Relaxed structures from a DFT study of SiH2(NHtBu)2 adsorbed on hydroxylated monoclinic HfO2(-111), with 2.3 terminal OH, 2.3 bridging OH and 2.3 H2O per nm²

They can include metastable forms and reference structures, such as a clean host or a free molecule. Learned potentials proposed many of the starting structures, and made any amorphous part.

A slab (C8H46Hf36N2O84Si), relaxed in r2SCAN+rVV10 with the first 54 atoms held:
177
Lattice="11.8704 0 0 -4.9449 11.0328 0 0 0 35" pbc="T T F"
H 5.781 0.335 5.001
H 0.175 4.016 5.002
H 6.436 7.677 5
H 2.74 1.61 5.149
H 3.403 8.965 5.148
O 3.085 2.509 5.249
H 2.27 3.106 5.204
H 9.008 5.277 5.155
H 8.532 6.772 5.204
O 3.746 9.864 5.249
H 2.93 10.46 5.204
O -2.521 6.178 5.25
O 6.57 0.337 5.549
O 7.226 7.679 5.548
O 0.965 4.016 5.55
H 7.351 2.435 5.778
H 1.745 6.111 5.779
H -3.86 9.795 5.774
O 7.866 3.129 6.224
O 2.26 6.805 6.224
O -3.345 10.486 6.223
O 10.631 0.476 6.784
O 5.026 4.154 6.785
O -0.58 7.831 6.784
O 4.208 0.469 6.934
O -1.397 4.146 6.936
O 4.867 7.824 6.936
Hf 9.511 2.274 7.338
Hf 3.906 5.952 7.338
Hf -1.699 9.63 7.337
Hf 3.778 2.548 7.42
Hf -1.828 6.225 7.42
Hf 4.438 9.903 7.42
O 8.237 0.675 7.487
O 2.632 4.353 7.487
O -2.974 8.031 7.483
Hf 6.253 0.118 7.598
O 1.75 1.951 7.561
Hf 0.649 3.796 7.598
O 8.016 5.628 7.565
Hf 6.913 7.473 7.598
O 2.41 9.307 7.561
Hf 0.501 0.396 7.899
Hf 6.766 4.074 7.9
Hf 1.161 7.751 7.899
O 5.815 2.093 8.199
O 0.21 5.771 8.199
O 6.476 9.449 8.198
O -0.583 2.231 8.48
O 5.682 5.909 8.48
O 0.077 9.586 8.479
O 8.479 3.11 8.806
O 2.873 6.789 8.806
O -2.731 10.466 8.805
O 3.746 2.858 9.459
O -1.863 6.537 9.454
O 4.403 10.216 9.461
O 6.623 0.169 9.84
O 1.016 3.838 9.836
O 7.281 7.522 9.837
O 0.205 0.294 10.022
O 6.468 3.967 10.024
O 0.864 7.653 10.024
Hf 5.466 1.992 10.358
Hf -0.143 5.672 10.354
Hf 6.122 9.353 10.358
O 4.203 0.412 10.572
Hf -0.266 2.294 10.615
O -1.403 4.09 10.587
Hf 6.002 5.973 10.616
O 4.863 7.771 10.582
Hf 0.397 9.658 10.633
O 9.647 1.685 10.826
Hf 8.508 3.485 10.809
O 4.05 5.358 10.835
Hf 2.903 7.171 10.807
O -1.555 9.04 10.843
Hf -2.694 10.845 10.811
Hf 8.391 0.104 11.047
Hf 2.789 3.778 11.034
Hf -2.818 7.457 11.033
O 1.771 1.809 11.389
O 8.039 5.483 11.384
O 2.433 9.172 11.386
O 7.229 1.938 11.588
O 1.631 5.617 11.558
O -3.974 9.302 11.572
O -1.11 6.574 11.932
O 5.17 10.269 11.947
O 4.497 2.869 11.955
O -0.237 2.671 12.626
O 6.04 6.373 12.617
O 0.444 10.087 12.643
O 8.848 3.553 12.942
O 3.248 7.238 12.93
O -2.352 10.925 12.953
O 8.05 0.019 13.208
O 2.435 3.699 13.179
O -3.181 7.353 13.178
Hf 1.494 1.716 13.511
Hf 7.753 5.389 13.509
Hf 2.149 9.068 13.52
O 6.475 3.842 13.728
O 0.889 7.488 13.737
O 0.248 0.155 13.845
Hf 7.613 1.996 13.814
Hf 1.995 5.664 13.78
Hf -3.598 9.334 13.786
O 0.018 5.096 13.941
O 6.287 8.781 13.932
Hf 4.481 3.251 13.97
Hf -1.132 6.912 13.956
Hf 5.146 10.588 13.977
O 5.658 1.435 14.116
Hf -1.263 3.514 14.097
Hf 5.002 7.2 14.085
Hf -0.604 10.868 14.161
O -1.573 8.965 14.418
O 9.659 1.619 14.482
O 4.04 5.32 14.462
O 3.221 1.677 14.625
O -2.38 5.314 14.636
O 3.889 8.986 14.645
O 0.393 2.663 15.201
O 6.636 6.307 15.2
O 1.035 9.837 15.154
H 0.907 3.372 15.62
H 7.165 6.989 15.65
O 1.708 5.519 15.848
O -3.888 9.104 15.845
O 7.461 2.32 15.881
H 1.343 10.251 15.995
H 5.381 4.461 16.146
O -0.385 7.069 16.112
H -0.013 7.967 16.086
H 6.138 3.084 16.178
O 5.211 3.505 16.157
H 0.419 6.462 16.177
H 6.693 10.003 16.18
O 5.87 10.595 16.151
H 11.156 0.461 16.261
H -1.003 10.905 16.33
H 8.288 2.349 16.369
H 2.516 5.555 16.367
H -3.079 9.107 16.364
H 6.572 0.994 17.019
H 1.434 1.217 16.993
H 8.837 0.265 17.408
H 2.805 9.044 17.468
N 6.179 0.213 17.554
Si 4.469 0.199 17.716
H 2.013 3.582 17.711
H 4.095 2.467 17.808
C 1.406 0.941 18.049
H -3.319 10.905 18.139
N 3.779 1.637 18.299
C 8.45 0.449 18.412
H 0.39 1.094 18.425
C 2.363 9.261 18.444
H 1.404 8.74 18.515
H -0.911 10.065 18.518
H 8.337 1.525 18.571
C 2.171 10.771 18.613
C 2.411 1.78 18.846
C 2.03 3.254 18.753
H 9.188 0.075 19.124
H 1.038 3.426 19.176
H 3.023 8.865 19.219
H 2.748 3.869 19.3
C 6.584 0.051 20.014
H 6.404 1.122 20.125
H 0.703 10.558 20.215
C 2.416 1.33 20.308
H 2.728 0.286 20.387
H 1.419 1.418 20.745
H 2.361 10.769 20.771
H 3.111 1.938 20.889

A slab (C8H46Hf36N2O84Si), relaxed in r2SCAN+rVV10 with the first 54 atoms held:
177
Lattice="11.8704 0 0 -4.9449 11.0328 0 0 0 35" pbc="T T F"
H 5.781 0.335 5.001
H 0.175 4.016 5.002
H 6.436 7.677 5
H 2.74 1.61 5.149
H 3.403 8.965 5.148
O 3.085 2.509 5.249
H 2.27 3.106 5.204
H 9.008 5.277 5.155
H 8.532 6.772 5.204
O 3.746 9.864 5.249
H 2.93 10.46 5.204
O -2.521 6.178 5.25
O 6.57 0.337 5.549
O 7.226 7.679 5.548
O 0.965 4.016 5.55
H 7.351 2.435 5.778
H 1.745 6.111 5.779
H -3.86 9.795 5.774
O 7.866 3.129 6.224
O 2.26 6.805 6.224
O -3.345 10.486 6.223
O 10.631 0.476 6.784
O 5.026 4.154 6.785
O -0.58 7.831 6.784
O 4.208 0.469 6.934
O -1.397 4.146 6.936
O 4.867 7.824 6.936
Hf 9.511 2.274 7.338
Hf 3.906 5.952 7.338
Hf -1.699 9.63 7.337
Hf 3.778 2.548 7.42
Hf -1.828 6.225 7.42
Hf 4.438 9.903 7.42
O 8.237 0.675 7.487
O 2.632 4.353 7.487
O -2.974 8.031 7.483
Hf 6.253 0.118 7.598
O 1.75 1.951 7.561
Hf 0.649 3.796 7.598
O 8.016 5.628 7.565
Hf 6.913 7.473 7.598
O 2.41 9.307 7.561
Hf 0.501 0.396 7.899
Hf 6.766 4.074 7.9
Hf 1.161 7.751 7.899
O 5.815 2.093 8.199
O 0.21 5.771 8.199
O 6.476 9.449 8.198
O -0.583 2.231 8.48
O 5.682 5.909 8.48
O 0.077 9.586 8.479
O 8.479 3.11 8.806
O 2.873 6.789 8.806
O -2.731 10.466 8.805
O 3.736 2.847 9.467
O -1.865 6.52 9.457
O 4.396 10.195 9.459
O 6.617 0.162 9.841
O 1.016 3.837 9.842
O 7.275 7.517 9.84
O 0.207 0.293 10.021
O 6.468 3.969 10.023
O 0.865 7.645 10.022
Hf 5.456 2 10.369
Hf -0.138 5.667 10.359
Hf 6.119 9.348 10.359
O 4.205 0.415 10.611
Hf -0.264 2.292 10.617
O -1.397 4.089 10.61
Hf 5.996 5.97 10.628
O 4.866 7.769 10.622
Hf 0.397 9.645 10.616
O 9.644 1.682 10.802
Hf 8.51 3.481 10.806
O 4.037 5.36 10.805
Hf 2.903 7.157 10.815
O -1.566 9.038 10.807
Hf -2.7 10.842 10.807
Hf 8.391 0.102 11.036
Hf -2.815 7.454 11.029
Hf 2.791 3.778 11.055
O 1.772 1.805 11.402
O 8.036 5.48 11.388
O 2.431 9.154 11.399
O 7.23 1.939 11.577
O 1.63 5.612 11.58
O -3.98 9.292 11.572
O -1.089 6.6 11.932
O 5.182 10.297 11.936
O 4.521 2.942 11.96
O -0.254 2.625 12.633
O 5.996 6.281 12.647
O 0.405 9.989 12.626
O 8.829 3.531 12.936
O -2.386 10.889 12.934
O 3.23 7.21 12.962
O 2.428 3.672 13.21
O -3.167 7.349 13.169
O 3.092 11.03 13.173
Hf 1.48 1.692 13.527
Hf 7.749 5.368 13.507
Hf 2.13 9.055 13.526
Hf 7.587 1.953 13.807
Hf 1.994 5.64 13.824
Hf -3.623 9.315 13.78
O 0.241 0.13 13.9
O 5.6 1.407 13.886
O 0.003 5.083 13.901
O 0.888 7.493 13.862
O 6.253 8.766 13.881
Hf 4.476 3.223 14.014
O 6.522 3.808 13.962
Hf -1.138 6.896 13.962
Hf 5.123 10.577 13.966
Hf -1.276 3.495 14.093
Hf 4.983 7.176 14.135
Hf -0.618 10.85 14.094
O 9.633 1.621 14.493
O 4.046 5.277 14.496
O -1.59 8.975 14.483
O 3.212 1.605 14.631
O 9.489 5.293 14.63
O 3.874 8.999 14.623
O 6.776 6.415 15.133
O 0.38 2.652 15.206
O 1.039 10.014 15.192
H 7.262 7.193 15.489
H 0.896 3.354 15.637
H 1.559 10.745 15.592
O 7.256 1.485 15.822
O -3.97 8.941 15.829
O 1.641 5.465 15.862
O -0.487 6.916 16.145
H 5.87 2.43 16.218
O 5.063 3.015 16.208
H 0.353 6.333 16.153
H -0.164 7.823 16.247
H 6.593 9.94 16.201
O 5.811 10.569 16.171
H 11.148 0.418 16.252
H 8.059 1.47 16.351
H -3.165 8.927 16.357
H 2.355 5.518 16.518
H 4.548 7.207 16.469
H 5.328 3.837 16.691
H 6.44 5.551 16.652
H 8.17 3.898 17.13
H 1.741 7.698 17.477
N 6.004 5.361 17.565
H 8.565 6.332 17.586
Si 4.789 6.56 17.806
C 7.787 3.804 18.15
H 7.106 2.952 18.184
H 0.685 5.414 18.177
N 3.347 5.807 18.361
C 1.989 7.82 18.533
H 3.449 4.823 18.581
C 7.076 5.091 18.562
C 8.093 6.239 18.568
H 2.842 8.501 18.599
H 5.184 7.688 18.693
H 8.63 3.602 18.814
H 7.611 7.188 18.812
H 1.147 8.296 19.038
C 1.062 5.577 19.186
C 2.304 6.468 19.175
H 8.881 6.054 19.301
H 1.298 4.605 19.628
H 0.272 6.035 19.784
H 5.716 4.111 19.933
C 6.45 4.92 19.942
H 5.952 5.836 20.272
C 2.789 6.675 20.614
H 3.681 7.305 20.637
H 7.218 4.678 20.678
H 3.034 5.715 21.075
H 2.017 7.156 21.219

A slab (C8H46Hf36N2O84Si), relaxed in r2SCAN+rVV10 with the first 54 atoms held:
177
Lattice="11.8704 0 0 -4.9449 11.0328 0 0 0 35" pbc="T T F"
H 5.781 0.335 5.001
H 0.175 4.016 5.002
H 6.436 7.677 5
H 2.74 1.61 5.149
H 3.403 8.965 5.148
O 3.085 2.509 5.249
H 2.27 3.106 5.204
H 9.008 5.277 5.155
H 8.532 6.772 5.204
O 3.746 9.864 5.249
H 2.93 10.46 5.204
O -2.521 6.178 5.25
O 6.57 0.337 5.549
O 7.226 7.679 5.548
O 0.965 4.016 5.55
H 7.351 2.435 5.778
H 1.745 6.111 5.779
H -3.86 9.795 5.774
O 7.866 3.129 6.224
O 2.26 6.805 6.224
O -3.345 10.486 6.223
O 10.631 0.476 6.784
O 5.026 4.154 6.785
O -0.58 7.831 6.784
O 4.208 0.469 6.934
O -1.397 4.146 6.936
O 4.867 7.824 6.936
Hf 9.511 2.274 7.338
Hf 3.906 5.952 7.338
Hf -1.699 9.63 7.337
Hf 3.778 2.548 7.42
Hf -1.828 6.225 7.42
Hf 4.438 9.903 7.42
O 8.237 0.675 7.487
O 2.632 4.353 7.487
O -2.974 8.031 7.483
Hf 6.253 0.118 7.598
O 1.75 1.951 7.561
Hf 0.649 3.796 7.598
O 8.016 5.628 7.565
Hf 6.913 7.473 7.598
O 2.41 9.307 7.561
Hf 0.501 0.396 7.899
Hf 6.766 4.074 7.9
Hf 1.161 7.751 7.899
O 5.815 2.093 8.199
O 0.21 5.771 8.199
O 6.476 9.449 8.198
O -0.583 2.231 8.48
O 5.682 5.909 8.48
O 0.077 9.586 8.479
O 8.479 3.11 8.806
O 2.873 6.789 8.806
O -2.731 10.466 8.805
O 3.74 2.841 9.457
O -1.869 6.521 9.457
O 4.398 10.203 9.469
O 6.621 0.16 9.842
O 1.012 3.836 9.838
O 7.277 7.522 9.842
O 0.206 0.29 10.021
O 6.468 3.965 10.021
O 0.867 7.653 10.021
Hf 5.467 1.989 10.358
Hf -0.146 5.672 10.358
Hf 6.117 9.356 10.373
O 4.206 0.412 10.605
Hf -0.266 2.288 10.615
O -1.398 4.091 10.62
Hf 6.002 5.969 10.614
O 4.865 7.772 10.612
Hf 0.396 9.651 10.626
O 9.643 1.684 10.803
Hf 8.506 3.481 10.811
O 4.04 5.36 10.808
Hf 2.904 7.167 10.807
O -1.564 9.039 10.812
Hf -2.698 10.837 10.81
Hf 2.79 3.777 11.029
Hf -2.819 7.456 11.036
Hf 8.398 0.102 11.058
O 1.772 1.8 11.393
O 8.036 5.477 11.392
O 2.429 9.165 11.406
O 7.231 1.931 11.581
O 1.627 5.618 11.563
O -3.975 9.297 11.585
O 4.515 2.916 11.938
O -1.087 6.616 11.93
O 5.185 10.305 11.963
O -0.259 2.601 12.632
O 6.01 6.308 12.621
O 0.408 10.012 12.645
O 8.829 3.532 12.944
O 3.223 7.216 12.933
O -2.378 10.901 12.952
O 8.04 0 13.217
O 2.428 3.679 13.164
O -3.175 7.34 13.168
Hf 1.486 1.697 13.516
Hf 7.737 5.378 13.526
Hf 2.141 9.053 13.529
Hf 7.598 1.966 13.823
O 6.495 3.814 13.847
Hf 1.983 5.643 13.775
Hf -3.619 9.3 13.81
O -0.008 5.09 13.861
O 0.897 7.489 13.872
O 6.26 8.761 13.865
O 0.265 0.131 13.972
O 5.616 1.408 13.956
Hf 4.472 3.233 13.961
Hf -1.143 6.898 13.963
Hf 5.146 10.58 14.022
Hf -1.278 3.5 14.084
Hf 4.991 7.172 14.089
Hf -0.624 10.855 14.122
O 9.654 1.619 14.503
O 4.015 5.297 14.477
O -1.573 8.961 14.463
O 3.225 1.661 14.623
O 9.486 5.299 14.632
O 3.877 8.965 14.634
O 0.442 2.754 15.168
O 6.639 6.325 15.178
O 1.033 9.971 15.21
H 0.941 3.53 15.507
H 7.168 7.063 15.572
H 1.554 10.635 15.688
O 1.631 5.292 15.821
O 7.903 8.682 15.787
O 7.301 1.842 15.884
H 6.003 2.725 16.193
O 5.159 3.291 16.165
H 5.473 4.205 16.241
H 0.336 6.288 16.195
O -0.449 6.914 16.155
H -0.065 7.799 16.236
H 6.463 9.591 16.172
O 5.781 10.314 16.195
H -2.488 10.881 16.337
H 8.096 1.864 16.424
H 2.427 5.279 16.362
H -3.191 8.682 16.355
H 11.25 0.004 16.633
H 0.569 1.672 16.651
H 10.242 2.516 17.178
N 0.6 1.105 17.505
H 5.891 0.529 17.619
Si 2.144 0.343 17.714
H 3.671 2.087 17.71
H 0.448 3.807 17.914
H 9.798 1.016 18.012
C 10.282 1.988 18.136
H 0.027 10.152 18.183
N 3.389 1.343 18.342
C 5.484 0.031 18.503
C -0.133 1.822 18.583
H -2.926 10.183 18.584
H 5.628 2.759 18.729
C 0.479 3.206 18.827
H 9.719 2.57 18.87
H 1.52 3.11 19.14
H 1.375 10.775 19.145
C 4.512 0.969 19.227
C 5.243 2.253 19.617
H -0.074 3.742 19.602
H 6.445 11.021 19.683
C -0.085 0.991 19.86
H 4.565 2.934 20.135
H 0.937 0.898 20.233
H 6.085 2.031 20.276
H -1.481 10.397 20.27
C 3.981 0.298 20.492
H 11.188 1.467 20.64
H 3.289 0.963 21.012
H 4.809 0.069 21.166

A slab (C8H46Hf36N2O84Si), relaxed in r2SCAN+rVV10 with the first 54 atoms held:
177
Lattice="11.8704 0 0 -4.9449 11.0328 0 0 0 35" pbc="T T F"
H 5.781 0.335 5.001
H 0.175 4.016 5.002
H 6.436 7.677 5
H 2.74 1.61 5.149
H 3.403 8.965 5.148
O 3.085 2.509 5.249
H 2.27 3.106 5.204
H 9.008 5.277 5.155
H 8.532 6.772 5.204
O 3.746 9.864 5.249
H 2.93 10.46 5.204
O -2.521 6.178 5.25
O 6.57 0.337 5.549
O 7.226 7.679 5.548
O 0.965 4.016 5.55
H 7.351 2.435 5.778
H 1.745 6.111 5.779
H -3.86 9.795 5.774
O 7.866 3.129 6.224
O 2.26 6.805 6.224
O -3.345 10.486 6.223
O 10.631 0.476 6.784
O 5.026 4.154 6.785
O -0.58 7.831 6.784
O 4.208 0.469 6.934
O -1.397 4.146 6.936
O 4.867 7.824 6.936
Hf 9.511 2.274 7.338
Hf 3.906 5.952 7.338
Hf -1.699 9.63 7.337
Hf 3.778 2.548 7.42
Hf -1.828 6.225 7.42
Hf 4.438 9.903 7.42
O 8.237 0.675 7.487
O 2.632 4.353 7.487
O -2.974 8.031 7.483
Hf 6.253 0.118 7.598
O 1.75 1.951 7.561
Hf 0.649 3.796 7.598
O 8.016 5.628 7.565
Hf 6.913 7.473 7.598
O 2.41 9.307 7.561
Hf 0.501 0.396 7.899
Hf 6.766 4.074 7.9
Hf 1.161 7.751 7.899
O 5.815 2.093 8.199
O 0.21 5.771 8.199
O 6.476 9.449 8.198
O -0.583 2.231 8.48
O 5.682 5.909 8.48
O 0.077 9.586 8.479
O 8.479 3.11 8.806
O 2.873 6.789 8.806
O -2.731 10.466 8.805
O 3.744 2.86 9.457
O -1.863 6.536 9.458
O 4.402 10.212 9.458
O 6.621 0.163 9.838
O 1.018 3.839 9.841
O 7.281 7.524 9.835
O 0.204 0.293 10.022
O 6.467 3.973 10.023
O 0.865 7.65 10.022
Hf 5.463 1.992 10.358
Hf -0.143 5.673 10.357
Hf 6.126 9.35 10.351
O 4.204 0.407 10.573
Hf -0.266 2.296 10.626
O -1.401 4.093 10.588
Hf 6.002 5.974 10.618
O 4.86 7.77 10.575
Hf 0.394 9.653 10.622
O 9.648 1.686 10.827
Hf 8.509 3.493 10.806
O 4.051 5.356 10.848
Hf 2.905 7.168 10.808
O -1.556 9.041 10.835
Hf -2.697 10.844 10.813
Hf 8.388 0.107 11.039
Hf 2.791 3.769 11.039
Hf -2.82 7.461 11.038
O 1.768 1.804 11.394
O 8.04 5.494 11.387
O 2.422 9.167 11.392
O 7.235 1.943 11.564
O 1.631 5.617 11.572
O -3.976 9.3 11.576
O 4.479 2.846 11.948
O -1.097 6.597 11.935
O 5.168 10.262 11.936
O -0.237 2.668 12.636
O 6.047 6.406 12.615
O 0.436 10.066 12.649
O 8.861 3.566 12.933
O 3.239 7.251 12.936
O -2.342 10.911 12.949
O 8.034 0.016 13.19
O 2.443 3.681 13.19
O -3.169 7.368 13.189
Hf 1.501 1.71 13.52
Hf 7.747 5.387 13.511
Hf 2.15 9.071 13.522
O 6.446 3.857 13.616
O 0.252 0.15 13.834
Hf 7.622 2.019 13.786
Hf 1.987 5.649 13.783
O 0.902 7.487 13.822
Hf -3.594 9.338 13.807
O 0.001 5.088 13.909
Hf 5.146 10.593 13.946
Hf 4.487 3.244 13.978
Hf -1.134 6.904 13.962
O 6.291 8.781 13.962
O 5.672 1.438 14.087
Hf -1.274 3.502 14.119
Hf 4.997 7.202 14.084
Hf -0.583 10.87 14.143
O 9.674 1.581 14.424
O 4.025 5.333 14.459
O -1.567 8.985 14.482
O 3.238 1.629 14.645
O -2.38 5.329 14.626
O 3.886 9.015 14.64
O 0.404 2.641 15.201
O 6.625 6.289 15.2
O 1.028 9.892 15.217
H 0.916 3.359 15.62
O 7.6 2.693 15.717
H 7.155 6.953 15.668
O 1.654 5.324 15.831
O -3.909 9.179 15.873
H 1.538 10.125 16.019
H 11.199 0.559 16.115
H 6.207 3.127 16.074
O 5.242 3.5 16.087
H 5.369 4.46 16.124
O -0.407 6.961 16.144
H -0.014 7.848 16.148
H 0.374 6.326 16.185
H 6.689 10.086 16.197
O 5.875 10.698 16.17
H 8.175 2.305 16.407
H 2.457 5.328 16.359
H -3.109 9.185 16.406
H 2.532 7.696 16.669
H 9.6 4.039 16.865
H 4.254 7.928 17.03
H 3.614 10.193 16.964
H -0.836 3.145 17.449
C 3.266 7.766 17.473
N 2.843 10.169 17.629
H 9.716 1.098 17.805
C 10.163 3.732 17.753
H 6.291 1.323 17.88
N 8.894 1.657 18.017
H 3.285 6.82 18.02
H 7.442 3.92 18.088
H -1.348 4.642 18.238
H 0.79 8.572 18.297
Si 7.517 0.674 18.4
C 2.925 8.911 18.422
C 9.269 2.921 18.694
C 7.999 3.709 19.003
H 4.985 9.204 19.021
C 1.564 8.648 19.063
H 8.258 4.657 19.476
C 4.021 8.996 19.491
H 1.581 7.713 19.626
H 7.348 3.163 19.692
H 10.937 2.047 19.771
H 1.289 9.448 19.752
H 7.3 0.476 19.861
C 10.028 2.613 19.988
H 4.105 8.053 20.037
H 3.811 9.785 20.215
H -1.554 3.533 20.501
H 9.409 2.021 20.664
